Relaxed structures from a DFT study of these cases:
- a Zn vacancy near the interface of amorphous HfO2 on amorphous InGaZn4O7
- a Zn vacancy with added 2 H near the interface of amorphous HfO2 on amorphous InGaZn4O7

They can include metastable forms and reference structures, such as a clean host or a free molecule. Learned potentials proposed many of the starting structures, and made any amorphous part.

A periodic cell (Ga11H2Hf40In11O157Zn43), relaxed in r2SCAN:
264
Lattice="11 0 0 0 11 0 0 0 26.5684" pbc="T T T"
O 4.386 8.607 0.179
O 10.973 7.099 0.553
O 2.95 6.475 0.672
In 1.454 2.498 0.837
O 6.775 8.939 0.909
O 9.719 9.464 0.88
Zn 0.153 10.763 1.014
Zn 7.337 7.072 1.076
O 6.162 5.522 1.296
Zn 5.888 1.76 1.435
O 1.298 4.461 1.481
Zn 2.837 8.335 1.476
O 1.834 9.924 1.506
O 5.149 10.946 1.545
In 7.988 10.48 1.576
O 10.841 1.544 1.995
Zn 4.418 5.977 1.967
Zn 3.299 0.016 2.168
Zn 10.181 7.895 2.177
O 7.782 1.409 2.287
O 2.596 1.815 2.468
Zn 5.517 9.084 2.466
O 5.384 3.204 2.588
O 8.88 4.097 2.632
Ga 9.282 2.333 2.731
Zn 6.907 4.334 2.661
O 8.422 7.212 2.741
O 4.221 7.757 2.898
Zn 1.456 5.139 3.239
O 3.448 5.355 3.576
O 7.015 9.917 3.572
Zn 0.951 1.779 3.711
In 3.703 3.16 3.727
O 0.087 6.474 3.669
O 10.215 9.12 3.939
O 3.897 10.538 4.045
In 9.026 5.66 4.093
Zn 8.154 8.584 4.337
Zn 5.71 0.142 4.38
O 1.68 3.456 4.435
O 9.912 1.841 4.468
O 7.06 4.859 4.582
Ga 3.574 6.976 4.6
O 2.149 8.307 4.588
Zn 10.08 10.904 4.68
Ga 0.362 7.91 4.808
O 4.994 1.976 5
O 1.181 0.253 5.12
Ga 2.65 9.99 5.202
Zn 6.32 3.314 5.384
O 8.281 7.167 5.614
O 5.003 7.351 5.733
O 9.993 4.889 5.844
Zn 0.958 4.57 5.895
Zn 9.47 3.002 6.057
O 2.32 5.975 6.073
Zn 6.481 6.087 6.06
O 8.916 10.499 6.161
O 5.906 10.753 6.392
O 0.128 7.942 6.648
Ga 1.099 1.259 6.698
O 7.672 2.398 6.66
Zn 4.614 1.314 6.761
O 5.275 4.383 6.779
Zn 5.285 8.909 6.824
Ga 7.577 0.504 6.884
O 0.306 2.864 6.955
O 3.081 9.435 6.964
Zn 3.645 5.195 7.323
In 9.392 6.511 7.312
O 2.798 1.127 7.399
Zn 1.993 7.56 7.391
Zn 10.044 9.509 7.4
O 7.494 5.535 7.838
O 0.339 10.996 7.874
In 6.498 3.64 8.375
O 5.124 2.005 8.51
O 3.439 6.822 8.493
Ga 2.559 10.512 8.506
O 6.146 8.338 8.598
O 9.128 8.302 8.608
O 7.553 0.303 8.685
Zn 0.555 3.898 8.716
O 10.629 5.587 8.698
O 2.547 4.09 8.788
Zn 3.238 2.343 9.23
H 0.673 8.966 9.232
O 1.638 8.953 9.306
Zn 4.34 8.305 9.376
Zn 5.72 0.508 9.567
Ga 0.145 0.812 9.567
In 6.809 6.489 9.573
O 4.12 10.264 9.603
In 7.785 9.455 9.697
O 1.984 0.762 9.899
O 10.803 2.554 9.89
O 5.325 5.004 9.992
O 7.273 3.072 10.293
In 3.204 5.532 10.264
O 9.748 10.862 10.309
Ga 10.486 6.191 10.452
Zn 8.251 1.323 10.577
O 8.508 5.896 10.688
O 1.35 6.441 10.664
O 3.995 2.184 11.098
O 6.891 10.932 11.079
O 3.916 7.478 11.169
O 6.95 7.978 11.232
Zn 5.583 3.438 11.293
O 10.283 7.917 11.428
Zn 8.605 4.144 11.54
In 1.847 8.217 11.496
In 3.372 0.135 11.588
O 10.609 4.753 11.742
Zn 10.359 9.834 11.745
Zn 10.951 2.818 11.835
O 9.107 2.181 12.119
O 1.521 10.174 12.132
Zn 8.521 7.226 12.179
Ga 5.365 7.997 12.225
O 2.726 4.773 12.266
O 4.715 9.703 12.479
Zn 2.857 2.81 12.602
Zn 0.981 5.573 12.863
Zn 6.303 10.814 12.931
O 5.305 3.958 13.155
O 1.043 2.079 13.287
O 1.496 7.481 13.461
O 3.841 1.014 13.561
O 8.253 4.27 13.594
O 10.085 9.993 13.646
O 5.622 6.89 13.69
Zn 0.77 0.157 13.77
O 6.644 1.586 13.784
Ga 8.315 2.404 13.764
Zn 3.866 5.312 13.763
H 4.291 9.211 13.834
O 9.196 6.87 13.898
Zn 10.664 8.112 14.006
Zn 6.556 5.119 14.086
O 7.011 9.48 14.197
O 3.118 3.335 14.579
O 0.129 4.696 14.642
Hf 4.981 2.4 14.676
O 4.116 8.941 14.796
O 9.282 1.41 14.946
Hf 1.233 3.174 15.205
Hf 8.611 10.345 15.164
Zn 3.648 10.849 15.201
Hf 9.298 5.423 15.295
O 1.747 10.378 15.282
O 3.03 6.11 15.359
Hf 2.308 7.988 15.416
Hf 6.407 7.899 15.533
O 7.282 5.972 15.74
O 5.346 4.026 15.919
O 0.38 7.8 15.865
O 8.442 3.754 16.148
O 8.322 8.43 16.108
O 4.828 1.032 16.2
O 0.4 1.793 16.37
O 10.143 10.074 16.412
O 7.65 0.479 16.553
O 5.124 6.751 16.855
Hf 9.083 2.012 17.01
O 2.021 3.827 16.962
O 5.813 9.212 16.964
Hf 3.654 5.067 17.063
O 9.751 6.109 17.187
O 2.707 8.805 17.227
Hf 0.947 10.761 17.166
Hf 9.958 8.139 17.316
Hf 6.806 4.532 17.402
Hf 5.95 0.174 17.711
O 2.132 0.96 18.165
O 7.446 2.727 18.201
O 10.262 3.562 18.172
Hf 4.389 8.096 18.173
O 10.283 0.888 18.336
O 4.995 4.269 18.438
Hf 1.019 2.56 18.51
O 3.083 6.333 18.491
O 0.212 9.409 18.589
O 7.64 5.763 18.773
O 8.703 8.627 18.888
O 4.685 10.015 18.91
O 7.46 0.19 19.084
O 5.19 1.574 19.247
Hf 9.568 5.182 19.239
O 0.371 6.886 19.422
O 2.326 3.844 19.473
Hf 9.319 10.56 19.62
O 5.596 7.512 19.799
Hf 4.237 3.277 20.08
Hf 1.853 5.704 20.222
Hf 7.23 1.997 20.28
Hf 7.628 7.703 20.308
O 8.626 3.671 20.395
Hf 1.032 8.758 20.357
O 0.616 2.034 20.499
O 2.373 10.338 20.514
Hf 4.355 0.006 20.57
O 8.989 1.143 20.815
O 10.92 4.709 20.786
O 2.686 7.628 20.816
O 8.962 6.43 20.962
O 5.94 3.43 21.114
O 10.868 10.332 21.052
O 3.359 1.703 21.169
O 3.695 5.127 21.245
O 8.365 9.491 21.287
O 6.172 0.54 21.444
Hf 10.01 2.76 21.562
Hf 4.695 7.331 21.663
Hf 1.574 0.75 21.789
O 4.688 9.458 21.873
O 10.969 7.968 22.056
O 6.685 8.009 22.171
O 1.427 5.894 22.362
Hf 10.213 5.907 22.517
O 7.901 2.516 22.691
O 5.83 5.878 22.65
Hf 6.546 10.062 22.739
O 10.853 1.168 22.927
Hf 9.904 9.837 22.863
O 1.798 3.263 22.96
Hf 6.597 4.047 22.983
O 1.602 9.732 22.987
O 10.338 3.93 23.222
Hf 3.025 4.683 23.176
O 3.626 7.244 23.388
Hf 1.604 7.717 23.404
O 8.313 5.463 23.473
O 4.677 3.468 23.642
O 8.289 10.851 23.557
O 2.376 0.985 23.757
O 8.876 8.213 23.761
Hf 7.112 7.066 24.085
O 5.733 0.557 24.222
Hf 0.573 2.47 24.462
O 0.02 6.725 24.475
O 6.044 8.864 24.529
Hf 7.792 1.481 24.661
Hf 4.068 1.866 24.845
O 10.771 9.681 24.76
Zn 9.165 4.11 24.922
O 2.52 5.637 24.9
O 7.211 3.549 24.991
Hf 1.842 10.427 24.975
O 9.573 2.065 25.115
O 2.183 8.411 25.238
O 5.615 6.1 25.258
Hf 3.931 7.157 25.495
O 2.418 2.889 25.587
Hf 9.878 8.072 25.639
O 0.011 4.084 25.75
O 3.665 0.009 25.754
O 8.206 6.991 25.901
O 0.834 0.869 26.04
Hf 5.553 10.165 26.073
O 7.285 0.355 26.311
Zn 5.909 4.368 26.251
O 5.124 2.565 26.374
Hf 1.117 5.626 26.408

A periodic cell (Ga11H2Hf40In11O157Zn43), relaxed in r2SCAN:
264
Lattice="11 0 0 0 11 0 0 0 26.5684" pbc="T T T"
O 4.391 8.611 0.178
O 10.983 7.094 0.543
O 2.971 6.464 0.682
In 1.512 2.479 0.843
O 6.78 8.932 0.931
O 9.743 9.465 0.87
Zn 0.191 10.75 1.033
Zn 7.356 7.072 1.1
O 6.201 5.503 1.315
Zn 5.933 1.76 1.433
O 1.318 4.44 1.47
Zn 2.884 8.326 1.523
O 1.875 9.919 1.523
O 5.199 10.951 1.52
In 8.009 10.466 1.584
O 10.892 1.536 2
Zn 4.459 5.973 1.982
Zn 3.356 0.015 2.145
Zn 10.203 7.894 2.172
O 7.83 1.402 2.28
O 2.667 1.81 2.46
Zn 5.545 9.098 2.53
O 5.435 3.174 2.615
O 8.922 4.075 2.638
Ga 9.33 2.312 2.748
Zn 6.949 4.309 2.681
O 8.455 7.214 2.748
O 4.27 7.732 2.919
Zn 1.512 5.12 3.224
O 3.496 5.332 3.587
O 0.144 6.459 3.632
O 7.074 9.919 3.589
Zn 1.01 1.766 3.689
In 3.764 3.141 3.761
O 10.283 9.12 3.908
O 4.033 10.49 3.982
In 9.063 5.658 4.074
Zn 5.806 0.145 4.441
O 1.734 3.443 4.42
Zn 8.232 8.632 4.417
O 9.968 1.805 4.484
O 7.112 4.803 4.613
O 2.219 8.3 4.576
Ga 3.613 6.934 4.652
Zn 10.16 10.877 4.729
Ga 0.433 7.901 4.756
O 5.05 1.945 5.048
O 1.314 0.243 5.061
Ga 2.778 9.974 5.151
Zn 6.391 3.267 5.439
O 8.293 7.137 5.603
O 10.036 4.875 5.802
O 5.054 7.31 5.77
Zn 1.019 4.61 5.869
Zn 9.544 2.989 6.06
O 2.388 5.987 6.098
Zn 6.527 6.06 6.052
O 8.948 10.342 6.138
O 6.017 10.743 6.457
Ga 1.226 1.286 6.61
O 0.141 7.881 6.571
O 7.769 2.336 6.717
Zn 4.723 1.281 6.83
O 5.268 4.319 6.809
Ga 7.711 0.429 6.933
O 0.439 2.9 6.878
Zn 5.327 8.882 6.879
O 3.299 9.492 6.892
In 9.433 6.489 7.266
O 2.88 1.141 7.416
Zn 3.683 5.215 7.399
Zn 10.234 9.483 7.435
Zn 1.94 7.631 7.475
O 0.214 0.185 7.694
O 7.522 5.517 7.857
In 6.502 3.637 8.408
Ga 2.693 10.484 8.475
O 5.256 1.911 8.616
O 10.717 5.428 8.558
O 3.369 6.808 8.556
O 9.328 8.215 8.61
Zn 0.637 3.734 8.663
O 6.16 8.339 8.658
O 7.744 0.195 8.761
O 2.557 4.087 8.934
O 1.589 9.048 8.932
Zn 3.343 2.332 9.284
Ga 0.25 0.836 9.429
Zn 5.88 0.292 9.548
Zn 4.297 8.285 9.491
In 6.704 6.453 9.564
O 4.217 10.26 9.641
O 10.664 2.502 9.834
In 8.009 9.246 9.848
O 2.05 0.757 9.863
O 5.304 4.908 9.917
Zn 8.302 1.402 10.333
In 2.982 5.688 10.338
Ga 10.395 5.822 10.291
O 10.153 10.704 10.287
O 7.343 3.108 10.375
O 8.556 5.942 10.632
In 0.417 8.898 10.643
O 0.838 6.808 10.881
O 3.987 2.13 11.168
O 3.947 7.343 11.178
O 7.21 10.814 11.179
Zn 5.513 3.438 11.271
O 6.834 7.793 11.256
O 9.452 8.665 11.49
Zn 8.5 4.213 11.568
In 3.355 10.997 11.602
O 10.54 4.55 11.687
Zn 10.854 2.636 11.807
O 1.597 9.952 12.125
Zn 9.31 10.612 12.087
O 9.142 1.668 12.174
O 2.52 4.831 12.234
Zn 8.425 7.211 12.229
Ga 5.287 7.888 12.263
Zn 2.765 2.82 12.52
O 4.788 9.659 12.477
Zn 0.782 5.695 12.798
H 1.756 8.202 12.8
Zn 6.327 10.748 12.942
O 5.22 3.976 13.123
O 1.017 2.011 13.247
O 8.202 4.142 13.508
O 1.412 7.603 13.497
Zn 0.872 0.025 13.63
O 3.769 0.942 13.595
O 6.569 1.558 13.729
Ga 8.271 2.296 13.717
Zn 3.754 5.283 13.732
O 9.374 6.763 13.791
O 5.63 6.867 13.768
H 4.294 9.2 13.835
O 10.063 10.12 13.807
Zn 6.503 5.044 14.11
Zn 10.558 8.258 14.065
O 7.044 9.461 14.254
O 3.067 3.341 14.487
Hf 4.909 2.358 14.626
O 0.107 4.669 14.603
O 4.093 8.929 14.792
O 9.199 1.434 15.016
Hf 1.194 3.132 15.144
Zn 3.635 10.819 15.237
Hf 9.331 5.44 15.346
O 1.722 10.333 15.304
Hf 8.584 10.333 15.293
O 3.014 6.137 15.353
Hf 6.423 7.87 15.548
Hf 2.302 8.024 15.5
O 7.315 5.951 15.68
O 5.321 4.011 15.868
O 0.36 7.788 15.87
O 8.37 8.342 16.117
O 4.807 1.038 16.206
O 8.444 3.791 16.15
O 0.389 1.778 16.358
O 10.105 10.042 16.528
O 7.609 0.494 16.612
O 2.015 3.798 16.899
O 5.182 6.698 16.89
Hf 9.04 2.055 17.044
Hf 3.63 5.051 17.037
O 5.815 9.197 16.978
O 9.784 6.085 17.21
Hf 0.913 10.812 17.164
O 2.741 8.794 17.273
Hf 6.771 4.558 17.378
Hf 10.019 8.111 17.402
Hf 5.915 0.18 17.738
O 2.125 0.972 18.177
O 7.423 2.769 18.209
O 10.254 3.567 18.166
Hf 4.427 8.068 18.196
O 10.271 0.921 18.343
O 4.971 4.253 18.408
Hf 1.016 2.579 18.497
O 3.079 6.328 18.462
O 0.248 9.449 18.62
O 7.63 5.768 18.743
O 8.707 8.648 18.901
O 4.695 9.996 18.946
O 7.448 0.21 19.105
Hf 9.534 5.168 19.247
O 5.18 1.573 19.255
O 2.317 3.875 19.434
O 0.368 6.936 19.381
Hf 9.319 10.584 19.625
O 5.61 7.5 19.818
Hf 4.225 3.297 20.074
Hf 1.843 5.732 20.202
Hf 7.219 2.005 20.303
Hf 7.633 7.733 20.33
O 8.621 3.678 20.398
Hf 1.052 8.796 20.379
O 0.618 2.062 20.496
O 2.381 10.37 20.538
Hf 4.357 0.021 20.588
O 8.99 1.159 20.822
O 10.919 4.738 20.772
O 2.706 7.638 20.785
O 8.954 6.439 20.954
O 5.931 3.455 21.105
O 10.866 10.358 21.063
O 3.36 1.733 21.166
O 3.675 5.123 21.236
O 8.361 9.509 21.294
O 6.166 0.56 21.468
Hf 10.014 2.773 21.568
Hf 4.695 7.348 21.682
Hf 1.577 0.789 21.798
O 4.695 9.469 21.887
O 10.969 7.979 22.051
O 6.688 8.018 22.184
O 1.427 5.91 22.351
Hf 10.207 5.925 22.519
O 7.888 2.53 22.68
O 5.814 5.89 22.662
Hf 6.555 10.072 22.756
O 10.855 1.189 22.933
Hf 9.912 9.849 22.873
O 1.781 3.258 22.951
Hf 6.586 4.06 22.984
O 1.602 9.731 22.984
O 10.33 3.951 23.215
Hf 3.007 4.681 23.169
O 3.619 7.26 23.393
Hf 1.595 7.719 23.42
O 8.305 5.478 23.466
O 4.669 3.474 23.637
O 8.298 10.871 23.556
O 2.399 0.986 23.752
O 8.875 8.229 23.767
Hf 7.113 7.077 24.104
O 5.743 0.569 24.232
Hf 0.567 2.481 24.479
O 0.01 6.733 24.463
O 6.059 8.876 24.534
Hf 7.793 1.489 24.671
O 10.78 9.688 24.759
Hf 4.084 1.87 24.851
Zn 9.163 4.129 24.919
O 2.51 5.646 24.89
O 7.213 3.56 24.987
Hf 1.857 10.432 24.972
O 9.575 2.08 25.115
O 2.181 8.417 25.248
O 5.617 6.109 25.274
Hf 3.927 7.159 25.507
O 2.425 2.901 25.577
Hf 9.882 8.081 25.645
O 0.007 4.103 25.736
O 3.674 0.017 25.762
O 8.213 6.996 25.908
O 0.849 0.87 26.04
Hf 5.566 10.166 26.094
O 7.314 0.347 26.308
Zn 5.925 4.376 26.265
O 5.137 2.573 26.38
Hf 1.129 5.619 26.418

A periodic cell (Ga11H2Hf40In11O157Zn43, charge +3, net moment 1 μB), relaxed in HSE06:
264
Lattice="11 0 0 0 11 0 0 0 26.5684" pbc="T T T"
O 4.407 8.592 0.204
O 10.992 7.074 0.507
O 3.007 6.443 0.653
In 1.498 2.452 0.914
O 9.765 9.446 0.856
O 6.78 8.937 0.955
Zn 7.344 7.061 1.066
Zn 0.224 10.73 1.072
O 6.184 5.502 1.29
Zn 5.883 1.777 1.496
O 1.314 4.426 1.508
Zn 2.886 8.309 1.498
In 8.027 10.467 1.53
O 5.163 10.956 1.534
O 1.888 9.9 1.584
O 10.886 1.516 2.039
Zn 4.436 5.936 1.998
O 7.822 1.383 2.201
Zn 10.217 7.845 2.166
Zn 3.334 0.011 2.257
O 2.626 1.804 2.546
Zn 5.548 9.119 2.539
O 5.369 3.215 2.639
O 8.898 4.041 2.632
Ga 9.301 2.281 2.745
Zn 6.919 4.317 2.673
O 8.462 7.157 2.72
O 4.281 7.736 2.93
Zn 1.467 5.088 3.29
O 3.45 5.355 3.625
O 7.062 9.922 3.615
O 0.102 6.464 3.651
Zn 0.956 1.754 3.784
In 3.724 3.144 3.817
O 10.204 9.103 4.003
In 9.068 5.598 4.062
O 3.987 10.476 4.089
Zn 8.189 8.516 4.264
Zn 5.78 0.085 4.545
O 9.874 1.771 4.496
O 1.7 3.438 4.507
O 7.122 4.791 4.602
Ga 3.567 7.011 4.585
O 2.156 8.322 4.581
Ga 0.385 7.88 4.811
Zn 10.023 10.851 4.832
O 5.035 1.933 5.054
O 1.216 0.253 5.182
Ga 2.677 9.991 5.215
Zn 6.382 3.256 5.434
O 8.24 7.121 5.586
O 9.99 4.84 5.829
O 4.904 7.257 5.9
Zn 0.991 4.528 6.018
Zn 6.514 6.061 6.026
Zn 9.479 2.945 6.087
O 2.27 6.012 6.14
O 9.001 10.491 6.447
O 0.118 7.839 6.634
O 5.989 10.744 6.575
O 5.281 4.364 6.728
Ga 1.11 1.244 6.766
Zn 4.638 1.321 6.829
O 7.699 2.359 6.809
O 0.28 2.826 7.033
Zn 5.193 8.91 6.99
O 3.166 9.486 6.956
Ga 7.637 0.491 7.122
Zn 3.899 5.577 7.106
In 9.304 6.411 7.231
O 2.809 1.179 7.473
Zn 1.919 7.553 7.547
Zn 10.238 9.373 7.492
O 0.427 10.911 7.916
O 7.341 5.651 7.973
In 6.439 3.714 8.408
Ga 2.538 10.512 8.522
O 5.145 2.052 8.556
O 3.416 6.718 8.624
O 10.411 5.481 8.698
O 9.361 8.05 8.726
O 6.08 8.381 8.8
Zn 0.216 3.735 8.902
O 7.64 0.224 8.99
Zn 3.169 2.382 9.199
O 1.932 8.848 9.25
O 2.101 3.971 9.28
Zn 5.702 0.503 9.588
Ga 0.084 0.649 9.628
Zn 4.04 8.388 9.629
In 7.937 9.219 9.571
O 4.125 10.378 9.624
In 6.272 6.452 9.679
O 10.189 2.212 9.778
O 1.891 0.717 9.941
O 5.132 4.702 9.91
Ga 9.886 6.332 10.209
In 3.182 5.44 10.305
O 7.358 3.439 10.367
Zn 8.051 1.639 10.539
O 10.239 10.324 10.573
O 8.06 6.486 10.855
In 0.861 9.024 10.995
O 3.708 2.3 11.148
O 4.589 7.105 11.06
O 0.051 7.221 11.288
O 6.268 1.085 11.354
Zn 5.534 3.07 11.364
O 10.165 4.705 11.384
In 3.452 0.236 11.559
Zn 10.413 2.786 11.636
Zn 8.224 4.625 11.634
O 7.793 9.321 11.592
H 5.954 9.536 11.59
O 5.09 9.62 12.044
Zn 2.343 3.062 12.201
O 2.228 5.066 12.18
Zn 9.174 10.589 12.25
O 1.788 10.257 12.347
O 8.944 1.605 12.377
Zn 8.074 7.661 12.588
O 2.627 7.756 12.618
Zn 0.216 5.749 12.688
Ga 4.747 7.934 12.733
O 0.718 2.39 12.925
Zn 6.274 0.164 13.115
O 5.053 3.995 13.195
O 6.293 7.086 13.437
O 4.235 0.703 13.493
O 8.15 4.415 13.603
O 9.546 6.792 13.622
O 1.887 7.597 13.668
Zn 3.344 4.923 13.783
Ga 8.365 2.561 13.909
O 9.989 9.978 13.916
Zn 6.335 5.148 13.962
Zn 0.889 10.759 13.952
O 6.686 1.923 14.151
O 7.069 9.682 14.206
O 2.831 3.039 14.335
Zn 10.597 8.191 14.481
O 4.368 8.489 14.549
Hf 4.787 2.352 14.681
O 0.023 4.898 14.745
Hf 0.831 2.801 14.915
Zn 3.885 10.484 14.938
O 9.748 2.354 15.139
H 0.582 5.505 15.266
O 2.128 9.753 15.325
Hf 8.935 5.791 15.417
O 0.965 0.936 15.507
O 3.031 5.78 15.466
Hf 6.236 7.97 15.485
Hf 8.498 9.966 15.588
O 8.474 7.86 15.701
O 6.792 5.96 15.785
Hf 2.71 7.794 15.824
O 0.668 7.415 15.944
O 4.825 0.823 16.11
O 4.959 3.816 16.119
O 8.229 4.038 16.289
O 7.87 0.704 16.386
O 10.327 9.627 16.497
O 1.617 3.437 16.754
O 4.696 7.523 16.824
O 6.705 9.465 16.76
Hf 8.97 2.277 17.085
Hf 3.244 4.58 17.135
Hf 1.17 10.578 17.072
O 9.749 6.035 17.316
Hf 6.565 4.542 17.446
Hf 6.099 0.221 17.581
O 2.431 8.862 17.631
Hf 10.49 7.88 17.655
O 10.418 0.966 17.98
O 2.135 0.937 18.088
O 10.214 3.505 18.22
O 2.84 6.229 18.241
O 7.327 2.801 18.251
O 4.824 4.374 18.521
Hf 0.944 2.416 18.556
Hf 4.034 8.021 18.611
O 8.814 8.557 18.687
O 4.84 9.954 18.707
O 7.496 5.756 18.761
O 0.232 9.585 18.79
O 7.616 0.261 18.96
O 5.222 1.567 19.194
O 2.35 3.853 19.183
Hf 9.361 5.064 19.258
O 0.487 7.096 19.341
Hf 9.45 10.555 19.525
O 5.632 7.508 19.815
Hf 4.24 3.272 20.118
Hf 1.846 5.675 20.125
Hf 7.694 7.771 20.186
Hf 7.252 1.95 20.309
Hf 4.413 0.024 20.392
Hf 1.141 8.855 20.44
O 2.474 10.365 20.446
O 0.688 2.059 20.536
O 8.592 3.647 20.456
O 2.922 7.617 20.47
O 9.093 1.154 20.71
O 10.945 4.785 20.653
O 8.982 6.457 20.868
O 3.399 1.67 21.132
O 5.948 3.412 21.104
O 8.614 9.42 21.063
O 10.983 10.424 21.124
O 3.595 5.017 21.162
O 6.195 0.492 21.357
Hf 10.05 2.732 21.593
Hf 4.798 7.43 21.704
Hf 1.642 0.727 21.836
O 4.667 9.507 21.807
O 0.011 8.019 22.053
O 6.753 8.136 22.14
O 1.454 6.004 22.253
Hf 10.223 5.952 22.466
O 7.888 2.477 22.641
O 5.854 5.924 22.598
Hf 9.852 9.817 22.795
Hf 6.358 10.153 22.849
O 10.906 1.248 22.919
O 1.807 9.708 22.934
O 1.824 3.35 23.04
Hf 6.623 4.07 22.958
O 10.343 3.999 23.154
Hf 3.046 4.772 23.155
O 3.588 7.226 23.317
O 8.301 5.492 23.41
O 8.224 10.834 23.44
Hf 1.56 7.725 23.493
O 4.683 3.534 23.648
O 8.883 8.222 23.732
O 2.383 1.038 23.772
Hf 7.137 7.103 24.052
O 5.708 0.6 24.195
O 10.972 6.711 24.424
Hf 0.615 2.487 24.504
O 5.926 8.845 24.522
Hf 7.823 1.475 24.634
O 10.862 9.606 24.63
Hf 4.077 1.94 24.886
O 7.25 3.542 24.93
Zn 9.197 4.128 24.878
O 2.476 5.719 24.867
Hf 1.896 10.446 24.958
O 9.597 2.066 25.058
O 5.632 6.099 25.208
O 2.235 8.443 25.266
Hf 3.962 7.175 25.483
Hf 9.895 8.077 25.622
O 3.691 0.043 25.743
O 2.436 2.902 25.676
O 0.016 4.099 25.721
O 8.203 7.04 25.868
O 0.862 0.846 26.045
Hf 5.541 10.161 26.145
O 7.336 0.265 26.218
Zn 5.964 4.387 26.225
O 5.202 2.568 26.374
Hf 1.153 5.584 26.45
